Relaxed structures from a DFT study of interstitial H at the (110) twin boundary in MnP-type NiSi

They can include metastable forms and reference structures, such as a clean host or a free molecule. Learned potentials proposed many of the starting structures, and made any amorphous part.

A periodic cell (HNi72Si72), relaxed in r2SCAN with the first 24 atoms held:
145
Lattice="5.5689 6.1081 0 -5.5689 6.1081 0 0 0 25.0817" pbc="T T T"
Ni -0.311 5.533 0.007
Ni -0.311 11.641 0.007
Si -0.963 3.313 0.412
Si -0.963 9.421 0.412
Si -1.763 7.01 0.972
Si 3.806 7.011 0.972
Ni 0.387 1.621 1.335
Ni -2.457 4.832 1.305
Ni 3.112 4.832 1.305
Ni 0.387 7.729 1.335
Si -4.619 5.471 1.932
Si 0.95 5.47 1.932
Si -1.834 2.417 23.15
Si -1.834 8.524 23.15
Ni -2.398 4.675 23.747
Ni 3.171 4.675 23.747
Ni 0.327 1.778 23.777
Ni 0.327 7.886 23.777
Si 1.022 3.957 24.109
Si 1.022 10.065 24.109
Si -3.747 6.367 24.67
Si 1.822 6.367 24.67
Ni -3.096 8.587 25.075
Ni 2.473 8.587 25.075
Si 1.885 3.086 2.234
Si 1.886 9.194 2.235
Ni -0.351 3.766 2.73
Ni -0.351 9.874 2.728
Ni -3.117 6.906 2.859
Ni 2.452 6.906 2.86
Si -0.911 1.541 3.268
Si -0.911 7.649 3.267
Si -1.855 5.175 3.63
Si 3.713 5.175 3.627
Ni -2.445 2.951 4.193
Ni -5.23 5.931 4.158
Ni 0.339 5.931 4.158
Ni -2.447 9.059 4.189
Si 0.936 3.676 4.644
Si 0.94 9.783 4.639
Si -3.72 7.355 5.081
Si 1.847 7.355 5.082
Ni -0.35 1.98 5.525
Ni -0.35 8.089 5.522
Ni -3.129 5.099 5.569
Ni 2.437 5.1 5.569
Si -0.934 5.819 6.064
Si 4.63 5.818 6.058
Si -1.874 9.486 6.446
Si -1.87 3.38 6.455
Ni 0.325 4.099 6.944
Ni 0.329 10.21 6.931
Ni -2.452 7.218 6.993
Ni 3.114 7.218 6.992
Si 0.921 1.844 7.431
Si 0.917 7.953 7.433
Si -3.733 5.516 7.864
Si 1.824 5.523 7.868
Ni -0.358 6.246 8.328
Ni 5.211 6.248 8.315
Ni 2.426 3.265 8.359
Ni 2.427 9.373 8.364
Si -0.961 10.123 8.844
Si -0.948 4.027 8.889
Si 3.684 7.662 9.248
Si -1.884 7.659 9.257
Ni 0.321 2.303 9.653
Ni 0.313 8.404 9.654
Ni -2.453 5.429 9.797
Ni 3.113 5.434 9.774
Si -4.662 6.145 10.239
Si 0.882 6.111 10.284
Si 1.829 3.723 10.6
Si 1.807 9.83 10.596
Ni -0.396 10.526 11.126
Ni -0.333 4.356 11.229
Ni -3.17 7.581 11.19
Ni 2.379 7.587 11.178
Si -1.017 2.174 11.547
Si -0.999 8.302 11.566
Si -1.837 5.881 12.104
Si 3.661 5.905 12.096
H 0.39 11.159 12.411
Ni 0.306 0.572 12.54
Ni -2.485 3.641 12.517
Ni 3.101 3.658 12.524
Ni 0.305 6.678 12.543
Si 0.969 2.805 12.953
Si 1.002 8.848 13.002
Si 1.752 5.192 13.533
Si -3.693 5.212 13.618
Ni -3.104 7.397 13.84
Ni -0.391 4.487 13.887
Ni 2.471 7.351 13.855
Ni -0.331 10.574 13.885
Si -0.943 6.748 14.481
Si 4.625 6.738 14.482
Si -1.89 3.021 14.78
Si -1.875 9.135 14.778
Ni 0.352 2.345 15.277
Ni 0.366 8.449 15.296
Ni 3.124 5.304 15.409
Ni -2.416 5.327 15.48
Si 0.906 4.569 15.826
Si 0.927 10.678 15.847
Si 1.865 7.036 16.196
Si -3.713 7.058 16.187
Ni 2.451 3.167 16.744
Ni -0.33 6.293 16.724
Ni 5.234 6.291 16.714
Ni 2.459 9.262 16.757
Si -0.927 2.44 17.201
Si -0.934 8.553 17.202
Si 3.718 4.875 17.64
Si -1.838 4.863 17.67
Ni 0.354 4.142 18.088
Ni -2.439 7.13 18.126
Ni 3.134 7.133 18.136
Ni 0.349 10.25 18.09
Si -4.639 6.415 18.626
Si 0.934 6.415 18.629
Si 1.872 2.742 19.012
Si 1.869 8.852 19.018
Ni -0.329 2.028 19.507
Ni -0.33 8.135 19.504
Ni -3.12 5.018 19.562
Ni 2.451 5.016 19.555
Si -0.918 4.285 20.003
Si -0.922 10.394 19.997
Si -1.836 6.719 20.434
Si 3.733 6.718 20.436
Ni -2.434 2.865 20.924
Ni -5.221 5.995 20.889
Ni 0.35 5.995 20.89
Ni -2.434 8.973 20.92
Si 0.938 2.113 21.449
Si 0.937 8.221 21.45
Si -3.688 4.585 21.814
Si 1.884 4.585 21.811
Ni -0.325 3.844 22.223
Ni -0.327 9.953 22.221
Ni -3.128 6.814 22.35
Ni 2.44 6.814 22.352
Si -0.893 6.136 22.846
Si 4.676 6.136 22.846

A periodic cell (HNi72Si72), relaxed in r2SCAN with the first 24 atoms held:
145
Lattice="5.5689 6.1081 0 -5.5689 6.1081 0 0 0 25.0817" pbc="T T T"
Ni -0.311 5.533 0.007
Ni -0.311 11.641 0.007
Si -0.963 3.313 0.412
Si -0.963 9.421 0.412
Si -1.763 7.01 0.972
Si 3.806 7.011 0.972
Ni 0.387 1.621 1.335
Ni -2.457 4.832 1.305
Ni 3.112 4.832 1.305
Ni 0.387 7.729 1.335
Si -4.619 5.471 1.932
Si 0.95 5.47 1.932
Si -1.834 2.417 23.15
Si -1.834 8.524 23.15
Ni -2.398 4.675 23.747
Ni 3.171 4.675 23.747
Ni 0.327 1.778 23.777
Ni 0.327 7.886 23.777
Si 1.022 3.957 24.109
Si 1.022 10.065 24.109
Si -3.747 6.367 24.67
Si 1.822 6.367 24.67
Ni -3.096 8.587 25.075
Ni 2.473 8.587 25.075
Si 1.89 3.083 2.238
Si 1.889 9.192 2.238
Ni -0.346 3.763 2.733
Ni -0.346 9.871 2.734
Ni -3.112 6.903 2.861
Ni 2.456 6.902 2.861
Si -0.906 1.535 3.267
Si -0.905 7.645 3.271
Si -1.852 5.17 3.633
Si 3.719 5.171 3.633
Ni -2.441 2.946 4.194
Ni -5.223 5.924 4.162
Ni 0.346 5.927 4.16
Ni -2.439 9.054 4.198
Si 0.947 3.673 4.647
Si 0.943 9.777 4.652
Si -3.709 7.344 5.084
Si 1.862 7.345 5.087
Ni -0.343 1.975 5.517
Ni -0.338 8.077 5.532
Ni -3.122 5.089 5.582
Ni 2.453 5.088 5.578
Si -0.922 5.801 6.064
Si 4.652 5.807 6.074
Si -1.862 3.367 6.458
Si -1.858 9.476 6.461
Ni 0.343 4.08 6.955
Ni -2.442 7.204 7.005
Ni 3.135 7.205 7.001
Ni 0.336 10.193 6.961
Si 0.912 1.822 7.417
Si 0.941 7.936 7.436
Si -3.732 5.512 7.888
Si 1.862 5.497 7.879
Ni -0.315 6.206 8.315
Ni 5.226 6.233 8.35
Ni 2.448 3.237 8.38
Ni 2.442 9.362 8.373
Si -0.946 4.006 8.886
Si -0.921 10.113 8.913
Si -1.785 7.607 9.244
Si 3.679 7.634 9.269
H 1.973 2.237 9.722
Ni 0.313 2.291 9.683
Ni 0.357 8.385 9.668
Ni -2.44 5.415 9.801
Ni 3.131 5.401 9.808
Si -4.688 6.056 10.312
Si 0.88 6.124 10.295
Si 1.846 9.808 10.62
Si 1.781 3.824 10.708
Ni -0.362 4.357 11.223
Ni -3.163 7.535 11.197
Ni 2.403 7.551 11.207
Ni -0.325 10.438 11.256
Si -1.022 2.165 11.582
Si -1.012 8.265 11.563
Si 3.746 5.857 12.142
Si -1.833 5.86 12.15
Ni 0.313 0.58 12.548
Ni -2.477 3.635 12.546
Ni 3.087 3.625 12.541
Ni 0.306 6.684 12.554
Si 0.956 2.787 12.991
Si 0.959 8.906 12.965
Si -3.816 5.203 13.528
Si 1.761 5.208 13.535
Ni 2.459 7.382 13.847
Ni -0.385 4.486 13.889
Ni -3.111 7.376 13.851
Ni -0.394 10.601 13.888
Si -0.951 6.744 14.481
Si 4.619 6.748 14.481
Si -1.891 3.023 14.789
Si -1.892 9.131 14.787
Ni 0.347 2.345 15.293
Ni 0.345 8.452 15.281
Ni -2.457 5.312 15.413
Ni 3.114 5.316 15.416
Si 0.906 4.573 15.828
Si 0.903 10.68 15.824
Si -3.716 7.044 16.189
Si 1.851 7.048 16.184
Ni 2.441 3.162 16.748
Ni -0.346 6.293 16.713
Ni 5.223 6.293 16.715
Ni 2.438 9.271 16.747
Si -0.946 2.443 17.205
Si -0.942 8.55 17.2
Si -1.861 4.873 17.639
Si 3.71 4.873 17.641
Ni 0.34 4.143 18.083
Ni -2.448 7.132 18.133
Ni 3.119 7.132 18.131
Ni 0.34 10.252 18.082
Si -4.646 6.415 18.622
Si 0.922 6.415 18.622
Si 1.86 2.745 19.013
Si 1.859 8.854 19.012
Ni -0.338 2.028 19.504
Ni -0.338 8.137 19.503
Ni -3.126 5.018 19.553
Ni 2.443 5.018 19.553
Si -0.928 4.287 19.995
Si -0.927 10.395 19.995
Si -1.843 6.718 20.433
Si 3.726 6.718 20.433
Ni -2.44 2.867 20.919
Ni -5.226 5.996 20.887
Ni 0.343 5.996 20.887
Ni -2.44 8.975 20.92
Si 0.932 2.113 21.448
Si 0.932 8.222 21.448
Si -3.69 4.587 21.811
Si 1.879 4.588 21.811
Ni -0.329 3.846 22.22
Ni -0.329 9.954 22.22
Ni -3.132 6.815 22.35
Ni 2.437 6.816 22.35
Si -0.895 6.137 22.845
Si 4.674 6.137 22.845

A periodic cell (HNi72Si72), relaxed in r2SCAN with the first 24 atoms held:
145
Lattice="5.5689 6.1081 0 -5.5689 6.1081 0 0 0 25.0817" pbc="T T T"
Ni -0.311 5.533 0.007
Ni -0.311 11.641 0.007
Si -0.963 3.313 0.412
Si -0.963 9.421 0.412
Si -1.763 7.01 0.972
Si 3.806 7.011 0.972
Ni 0.387 1.621 1.335
Ni -2.457 4.832 1.305
Ni 3.112 4.832 1.305
Ni 0.387 7.729 1.335
Si -4.619 5.471 1.932
Si 0.95 5.47 1.932
Si -1.834 2.417 23.15
Si -1.834 8.524 23.15
Ni -2.398 4.675 23.747
Ni 3.171 4.675 23.747
Ni 0.327 1.778 23.777
Ni 0.327 7.886 23.777
Si 1.022 3.957 24.109
Si 1.022 10.065 24.109
Si -3.747 6.367 24.67
Si 1.822 6.367 24.67
Ni -3.096 8.587 25.075
Ni 2.473 8.587 25.075
Si 1.889 3.083 2.236
Si 1.89 9.191 2.236
Ni -0.347 3.761 2.731
Ni -0.346 9.869 2.73
Ni -3.113 6.901 2.861
Ni 2.457 6.901 2.861
Si -0.904 1.534 3.27
Si -0.906 7.643 3.269
Si -1.853 5.167 3.63
Si 3.72 5.168 3.629
Ni -2.441 2.942 4.193
Ni -5.223 5.922 4.16
Ni 0.344 5.922 4.158
Ni -2.441 9.051 4.193
Si 0.943 3.666 4.646
Si 0.943 9.774 4.647
Si -3.712 7.343 5.085
Si 1.856 7.343 5.082
Ni -0.34 1.968 5.527
Ni -0.342 8.076 5.525
Ni -3.123 5.086 5.575
Ni 2.45 5.086 5.569
Si -0.928 5.802 6.06
Si 4.648 5.801 6.067
Si -1.864 3.364 6.454
Si -1.862 9.473 6.458
Ni 0.334 4.083 6.948
Ni -2.445 7.202 6.998
Ni 3.129 7.2 6.992
Ni 0.338 10.19 6.95
Si 0.928 1.823 7.438
Si 0.93 7.933 7.431
Si -3.723 5.498 7.879
Si 1.855 5.494 7.859
Ni -0.352 6.224 8.309
Ni 5.232 6.216 8.332
Ni 2.441 3.24 8.37
Ni 2.441 9.348 8.367
Si -0.937 3.992 8.89
Si -0.929 10.101 8.896
Si 3.709 7.63 9.239
Si -1.878 7.633 9.259
Ni 0.333 2.26 9.662
Ni 0.334 8.363 9.66
Ni -2.438 5.403 9.795
Ni 3.133 5.402 9.788
Si 0.869 6.069 10.231
Si -4.67 6.088 10.302
Si 1.822 3.704 10.602
Si 1.832 9.806 10.602
Ni -0.346 4.339 11.215
Ni 2.422 7.548 11.16
Ni -3.161 7.555 11.2
Ni -0.315 10.435 11.233
Si -1.006 2.161 11.56
Si -1.014 8.268 11.558
H 1.647 6.336 11.873
Si -1.834 5.85 12.121
Si 3.808 5.855 12.135
Ni -2.483 3.627 12.531
Ni 3.098 3.658 12.524
Ni 0.332 0.602 12.561
Ni 0.299 6.691 12.596
Si 0.965 2.826 12.953
Si 0.943 8.957 12.98
Si -3.788 5.228 13.534
Si 1.791 5.196 13.599
Ni -0.377 4.512 13.895
Ni -3.11 7.411 13.857
Ni 2.441 7.427 13.895
Ni -0.383 10.633 13.899
Si -0.964 6.767 14.5
Si 4.609 6.777 14.476
Si -1.883 3.056 14.789
Si -1.892 9.166 14.786
Ni 0.349 2.366 15.28
Ni 0.342 8.478 15.291
Ni -2.454 5.335 15.43
Ni 3.121 5.348 15.447
Si 0.91 10.704 15.832
Si 0.898 4.586 15.851
Si -3.72 7.069 16.19
Si 1.838 7.069 16.206
Ni -0.35 6.312 16.726
Ni 5.223 6.314 16.716
Ni 2.442 9.289 16.75
Ni 2.442 3.18 16.756
Si -0.94 2.46 17.202
Si -0.945 8.569 17.206
Si -1.858 4.885 17.651
Si 3.717 4.887 17.654
Ni 0.341 4.158 18.096
Ni -2.448 7.146 18.135
Ni 3.123 7.147 18.136
Ni 0.343 10.266 18.086
Si -4.646 6.429 18.624
Si 0.925 6.429 18.631
Si 1.86 2.756 19.018
Si 1.86 8.866 19.015
Ni -0.337 2.039 19.507
Ni -0.338 8.147 19.508
Ni -3.128 5.029 19.557
Ni 2.443 5.028 19.56
Si -0.931 4.296 20.002
Si -0.927 10.404 19.999
Si -1.842 6.726 20.436
Si 3.729 6.726 20.436
Ni -2.44 2.872 20.922
Ni -5.225 6.003 20.889
Ni 0.343 6.002 20.891
Ni -2.439 8.982 20.923
Si 0.934 2.119 21.45
Si 0.934 8.227 21.451
Si -3.692 4.592 21.812
Si 1.877 4.591 21.814
Ni -0.33 3.849 22.222
Ni -0.33 9.957 22.221
Ni -3.133 6.818 22.351
Ni 2.437 6.818 22.351
Si -0.897 6.139 22.847
Si 4.673 6.138 22.846

A periodic cell (HNi72Si72), relaxed in r2SCAN with the first 24 atoms held:
145
Lattice="5.5689 6.1081 0 -5.5689 6.1081 0 0 0 25.0817" pbc="T T T"
Ni -0.311 5.533 0.007
Ni -0.311 11.641 0.007
Si -0.963 3.313 0.412
Si -0.963 9.421 0.412
Si -1.763 7.01 0.972
Si 3.806 7.011 0.972
Ni 0.387 1.621 1.335
Ni -2.457 4.832 1.305
Ni 3.112 4.832 1.305
Ni 0.387 7.729 1.335
Si -4.619 5.471 1.932
Si 0.95 5.47 1.932
Si -1.834 2.417 23.15
Si -1.834 8.524 23.15
Ni -2.398 4.675 23.747
Ni 3.171 4.675 23.747
Ni 0.327 1.778 23.777
Ni 0.327 7.886 23.777
Si 1.022 3.957 24.109
Si 1.022 10.065 24.109
Si -3.747 6.367 24.67
Si 1.822 6.367 24.67
Ni -3.096 8.587 25.075
Ni 2.473 8.587 25.075
Si 1.891 3.083 2.237
Si 1.89 9.191 2.237
Ni -0.345 3.761 2.731
Ni -0.346 9.87 2.731
Ni -3.111 6.901 2.861
Ni 2.457 6.901 2.86
Si -0.904 1.534 3.269
Si -0.904 7.643 3.27
Si -1.849 5.169 3.631
Si 3.719 5.168 3.632
Ni -2.439 2.943 4.193
Ni -5.222 5.923 4.16
Ni 0.347 5.924 4.16
Ni -2.438 9.051 4.194
Si 0.947 3.667 4.646
Si 0.945 9.774 4.646
Si -3.708 7.343 5.084
Si 1.86 7.343 5.084
Ni -0.337 1.968 5.525
Ni -0.338 8.076 5.526
Ni -3.118 5.086 5.574
Ni 2.451 5.087 5.576
Si -0.92 5.803 6.067
Si 4.648 5.803 6.066
Si -1.854 3.366 6.452
Si -1.858 9.474 6.456
Ni 0.343 4.082 6.946
Ni 0.341 10.19 6.943
Ni -2.439 7.202 6.995
Ni 3.129 7.201 6.995
Si 0.93 1.824 7.438
Si 0.93 7.933 7.438
Si -3.725 5.503 7.872
Si 1.847 5.502 7.877
Ni -0.338 6.223 8.329
Ni 5.23 6.22 8.329
Ni 2.444 3.244 8.365
Ni 2.447 9.352 8.355
Si -0.923 4 8.892
Si -0.925 10.105 8.892
Si 3.7 7.633 9.248
Si -1.873 7.635 9.251
Ni 0.335 2.265 9.661
Ni 0.338 8.373 9.664
Ni -2.429 5.412 9.783
Ni 3.139 5.404 9.792
Si -4.675 6.08 10.293
Si 0.9 6.084 10.288
Si 1.834 3.7 10.597
Si 1.858 9.816 10.564
Ni -0.321 4.341 11.225
Ni -3.178 7.548 11.18
Ni 2.413 7.545 11.186
Ni -0.308 10.425 11.24
Si -1.041 8.254 11.541
Si -1.003 2.155 11.55
Si -1.829 5.859 12.109
Si 3.751 5.852 12.107
Ni 0.315 0.578 12.541
Ni -2.448 3.641 12.516
Ni 3.084 3.637 12.518
Ni 0.303 6.685 12.534
Si 1.028 8.9 12.782
Si 0.962 2.795 12.955
Si -3.79 5.202 13.524
Si 1.765 5.218 13.509
Ni -3.101 7.376 13.834
Ni 2.444 7.402 13.844
Ni -0.379 4.49 13.881
Ni -0.39 10.627 13.883
H -0.324 9.061 14.04
Si -0.943 6.733 14.483
Si 4.611 6.764 14.467
Si -1.895 3.038 14.777
Si -2.02 9.158 14.794
Ni 0.345 2.352 15.282
Ni 0.351 8.445 15.342
Ni -2.444 5.323 15.421
Ni 3.115 5.322 15.406
Si 0.898 4.586 15.822
Si 0.93 10.717 15.834
Si 1.865 7.042 16.2
Si -3.718 7.056 16.186
Ni -0.346 6.301 16.723
Ni 5.219 6.309 16.711
Ni 2.439 9.277 16.745
Ni 2.421 3.179 16.774
Si -0.942 2.455 17.201
Si -0.963 8.56 17.215
Si -1.863 4.88 17.644
Si 3.708 4.891 17.642
Ni 0.336 4.154 18.086
Ni -2.457 7.138 18.139
Ni 3.123 7.148 18.141
Ni 0.335 10.257 18.077
Si -4.654 6.422 18.625
Si 0.924 6.425 18.628
Si 1.85 2.752 19.026
Si 1.855 8.864 19.014
Ni -0.342 2.036 19.507
Ni -0.341 8.143 19.508
Ni -3.131 5.025 19.555
Ni 2.441 5.025 19.556
Si -0.931 4.294 19.998
Si -0.929 10.4 19.994
Si -1.845 6.722 20.437
Si 3.726 6.722 20.438
Ni -2.442 2.871 20.921
Ni -5.228 5.999 20.888
Ni 0.342 5.999 20.889
Ni -2.441 8.98 20.923
Si 0.93 2.116 21.451
Si 0.931 8.225 21.45
Si -3.692 4.591 21.812
Si 1.877 4.591 21.812
Ni -0.331 3.849 22.221
Ni -0.331 9.956 22.22
Ni -3.134 6.817 22.352
Ni 2.435 6.818 22.352
Si -0.897 6.138 22.846
Si 4.672 6.138 22.846

A periodic cell (HNi72Si72), relaxed in r2SCAN with the first 24 atoms held:
145
Lattice="5.5689 6.1081 0 -5.5689 6.1081 0 0 0 25.0817" pbc="T T T"
Ni -0.311 5.533 0.007
Ni -0.311 11.641 0.007
Si -0.963 3.313 0.412
Si -0.963 9.421 0.412
Si -1.763 7.01 0.972
Si 3.806 7.011 0.972
Ni 0.387 1.621 1.335
Ni -2.457 4.832 1.305
Ni 3.112 4.832 1.305
Ni 0.387 7.729 1.335
Si -4.619 5.471 1.932
Si 0.95 5.47 1.932
Si -1.834 2.417 23.15
Si -1.834 8.524 23.15
Ni -2.398 4.675 23.747
Ni 3.171 4.675 23.747
Ni 0.327 1.778 23.777
Ni 0.327 7.886 23.777
Si 1.022 3.957 24.109
Si 1.022 10.065 24.109
Si -3.747 6.367 24.67
Si 1.822 6.367 24.67
Ni -3.096 8.587 25.075
Ni 2.473 8.587 25.075
Si 1.89 3.082 2.238
Si 1.89 9.191 2.238
Ni -0.345 3.76 2.732
Ni -0.345 9.869 2.732
Ni -3.111 6.9 2.861
Ni 2.457 6.9 2.862
Si -0.904 1.534 3.271
Si -0.903 7.642 3.271
Si -1.851 5.167 3.633
Si 3.719 5.167 3.633
Ni -2.439 2.942 4.196
Ni -5.222 5.922 4.161
Ni 0.346 5.922 4.162
Ni -2.439 9.05 4.195
Si 0.945 3.665 4.649
Si 0.945 9.773 4.649
Si -3.709 7.341 5.087
Si 1.861 7.341 5.087
Ni -0.338 1.965 5.53
Ni -0.338 8.073 5.529
Ni -3.119 5.083 5.578
Ni 2.45 5.083 5.578
Si -0.921 5.8 6.07
Si 4.649 5.8 6.07
Si -1.858 3.362 6.459
Si -1.858 9.471 6.458
Ni 0.34 4.079 6.949
Ni 0.341 10.187 6.95
Ni -2.44 7.198 6.999
Ni 3.129 7.198 7
Si 0.93 1.821 7.442
Si 0.93 7.93 7.442
Si -3.723 5.497 7.879
Si 1.845 5.497 7.877
Ni -0.339 6.22 8.333
Ni 5.23 6.219 8.333
Ni 2.444 3.24 8.366
Ni 2.445 9.348 8.369
Si -0.926 3.995 8.896
Si -0.926 10.101 8.894
Si -1.874 7.629 9.256
Si 3.696 7.629 9.258
Ni 0.333 2.262 9.669
Ni 0.335 8.37 9.668
Ni -2.431 5.402 9.795
Ni 3.137 5.402 9.79
Si -4.666 6.08 10.289
Si 0.9 6.08 10.29
Si 1.84 3.693 10.595
Si 1.845 9.8 10.601
Ni -0.319 4.331 11.231
Ni -3.166 7.544 11.195
Ni 2.405 7.542 11.195
Ni -0.315 10.435 11.223
Si -1.017 2.154 11.559
Si -1.017 8.259 11.553
Si -1.819 5.851 12.114
Si 3.764 5.85 12.099
Ni 0.317 0.577 12.534
Ni -2.466 3.633 12.527
Ni 3.103 3.629 12.514
Ni 0.313 6.687 12.534
Si 0.968 2.795 12.944
Si 0.966 8.906 12.942
Si -3.803 5.207 13.5
Si 1.784 5.216 13.459
Ni -3.113 7.387 13.844
Ni 2.463 7.393 13.841
Ni -0.369 4.487 13.879
Ni -0.382 10.603 13.863
Si -0.951 6.751 14.458
Si 4.626 6.75 14.455
Si -1.89 3.03 14.778
Si -1.879 9.138 14.76
Ni 0.348 2.344 15.283
Ni 0.346 8.459 15.267
Ni -2.448 5.304 15.385
Ni 3.127 5.324 15.393
Si 0.949 4.688 15.742
Si 0.897 10.689 15.802
Si -3.701 7.014 16.163
Si 1.861 7.069 16.178
Ni 2.455 3.183 16.725
Ni -0.347 6.288 16.7
Ni 5.224 6.306 16.702
Ni 2.417 9.281 16.739
H 0.798 3.095 16.767
Si -1.03 2.418 17.216
Si -0.927 8.551 17.192
Si -1.87 4.879 17.625
Si 3.717 4.884 17.634
Ni 0.334 4.136 18.077
Ni -2.448 7.145 18.114
Ni 3.092 7.118 18.148
Ni 0.338 10.262 18.073
Si -4.643 6.426 18.612
Si 0.904 6.414 18.622
Si 1.873 2.741 19.04
Si 1.845 8.859 19.016
Ni -0.341 2.031 19.5
Ni -3.127 5.021 19.543
Ni 2.437 5.015 19.545
Ni -0.347 8.142 19.503
Si -0.933 4.29 19.995
Si -0.928 10.4 19.991
Si -1.849 6.722 20.43
Si 3.723 6.715 20.437
Ni -2.443 2.867 20.916
Ni -5.226 5.999 20.881
Ni 0.338 5.998 20.884
Ni -2.437 8.983 20.93
Si 0.928 8.223 21.448
Si 0.929 2.115 21.452
Si -3.69 4.59 21.808
Si 1.875 4.594 21.811
Ni -0.332 3.848 22.218
Ni -0.329 9.958 22.219
Ni -3.133 6.816 22.35
Ni 2.435 6.819 22.351
Si -0.897 6.138 22.845
Si 4.674 6.137 22.844

A periodic cell (HNi72Si72), relaxed in r2SCAN with the first 24 atoms held:
145
Lattice="5.5689 6.1081 0 -5.5689 6.1081 0 0 0 25.0817" pbc="T T T"
Ni -0.311 5.533 0.007
Ni -0.311 11.641 0.007
Si -0.963 3.313 0.412
Si -0.963 9.421 0.412
Si -1.763 7.01 0.972
Si 3.806 7.011 0.972
Ni 0.387 1.621 1.335
Ni -2.457 4.832 1.305
Ni 3.112 4.832 1.305
Ni 0.387 7.729 1.335
Si -4.619 5.471 1.932
Si 0.95 5.47 1.932
Si -1.834 2.417 23.15
Si -1.834 8.524 23.15
Ni -2.398 4.675 23.747
Ni 3.171 4.675 23.747
Ni 0.327 1.778 23.777
Ni 0.327 7.886 23.777
Si 1.022 3.957 24.109
Si 1.022 10.065 24.109
Si -3.747 6.367 24.67
Si 1.822 6.367 24.67
Ni -3.096 8.587 25.075
Ni 2.473 8.587 25.075
Si 1.889 3.085 2.236
Si 1.89 9.191 2.24
Ni -0.346 3.762 2.734
Ni -0.345 9.872 2.734
Ni -3.112 6.902 2.853
Ni 2.456 6.903 2.862
Si -0.904 1.536 3.273
Si -0.903 7.644 3.268
Si -1.854 5.168 3.634
Si 3.717 5.172 3.635
Ni -2.439 2.944 4.201
Ni -5.224 5.924 4.164
Ni 0.343 5.923 4.163
Ni -2.438 9.056 4.192
Si 0.945 3.667 4.648
Si 0.943 9.777 4.652
Si -3.693 7.34 5.065
Si 1.855 7.345 5.086
Ni -0.335 1.973 5.54
Ni -0.343 8.076 5.527
Ni -3.119 5.083 5.586
Ni 2.445 5.086 5.585
Si -0.923 5.807 6.069
Si 4.642 5.8 6.072
Si -1.87 3.363 6.471
Si -1.859 9.472 6.455
Ni 0.333 4.093 6.955
Ni -2.437 7.193 7.008
Ni 3.126 7.209 6.995
Ni 0.332 10.187 6.959
Si 0.958 1.718 7.389
Si 0.911 7.927 7.445
Si -3.721 5.475 7.901
Si 1.854 5.534 7.879
Ni -0.348 6.209 8.348
Ni 5.221 6.225 8.345
Ni 2.447 3.225 8.371
H 0.785 3.321 8.44
Ni 2.419 9.34 8.384
Si -1.019 4.015 8.933
Si -0.922 10.104 8.912
Si -1.878 7.62 9.28
Si 3.677 7.623 9.27
Ni 0.318 2.265 9.693
Ni 0.321 8.36 9.683
Ni -2.471 5.416 9.842
Ni 3.125 5.391 9.8
Si -4.694 6.08 10.315
Si 0.896 6.069 10.303
Si 1.815 9.794 10.626
Si 1.847 3.699 10.661
Ni -0.334 4.328 11.238
Ni -3.18 7.547 11.213
Ni 2.396 7.538 11.206
Ni -0.341 10.433 11.247
Si -1.031 2.15 11.588
Si -1.027 8.255 11.579
Si 3.737 5.845 12.138
Si -1.828 5.853 12.152
Ni -2.482 3.63 12.54
Ni 0.303 0.571 12.557
Ni 3.095 3.622 12.563
Ni 0.308 6.678 12.551
Si 0.955 2.786 12.98
Si 0.956 8.899 12.967
Si -3.814 5.203 13.527
Si 1.757 5.202 13.528
Ni -0.391 4.485 13.886
Ni -3.11 7.376 13.856
Ni 2.455 7.379 13.851
Ni -0.389 10.594 13.89
Si -0.947 6.742 14.482
Si 4.615 6.745 14.482
Si -1.895 3.023 14.787
Si -1.889 9.127 14.796
Ni 0.344 2.344 15.29
Ni 0.347 8.452 15.286
Ni -2.457 5.314 15.414
Ni 3.111 5.313 15.413
Si 0.903 4.572 15.825
Si 0.904 10.681 15.825
Si -3.718 7.046 16.188
Si 1.851 7.045 16.186
Ni -0.347 6.292 16.715
Ni 5.222 6.293 16.715
Ni 2.438 9.271 16.747
Ni 2.439 3.163 16.75
Si -0.946 2.443 17.203
Si -0.943 8.55 17.203
Si -1.861 4.873 17.639
Si 3.709 4.873 17.64
Ni 0.339 4.143 18.082
Ni -2.449 7.131 18.133
Ni 3.119 7.132 18.132
Ni 0.339 10.251 18.082
Si -4.647 6.415 18.622
Si 0.922 6.415 18.622
Si 1.859 2.745 19.014
Si 1.859 8.854 19.013
Ni -0.338 2.028 19.504
Ni -0.338 8.136 19.504
Ni -3.127 5.017 19.553
Ni 2.442 5.017 19.553
Si -0.928 4.287 19.995
Si -0.928 10.395 19.995
Si -1.844 6.718 20.433
Si 3.725 6.717 20.433
Ni -2.44 2.867 20.92
Ni -5.226 5.996 20.887
Ni 0.343 5.996 20.887
Ni -2.44 8.975 20.92
Si 0.932 2.114 21.448
Si 0.932 8.222 21.448
Si -3.69 4.588 21.811
Si 1.879 4.588 21.811
Ni -0.329 3.846 22.22
Ni -0.329 9.954 22.22
Ni -3.132 6.815 22.35
Ni 2.437 6.815 22.35
Si -0.895 6.137 22.845
Si 4.673 6.137 22.845
